Relaxed crystal structures

LaMgGa (P-62m), relaxed in PBEsol:
{"group": "P-62m", "cell": {"a": 7.482, "c": 4.578}, "sites": [["La", "3f", 0.4239, 0, 0], ["Mg", "3g", 0.7578, 0, 0.5], ["Ga", "1a", 0, 0, 0], ["Ga", "2d", "1/3", "2/3", 0.5]]}
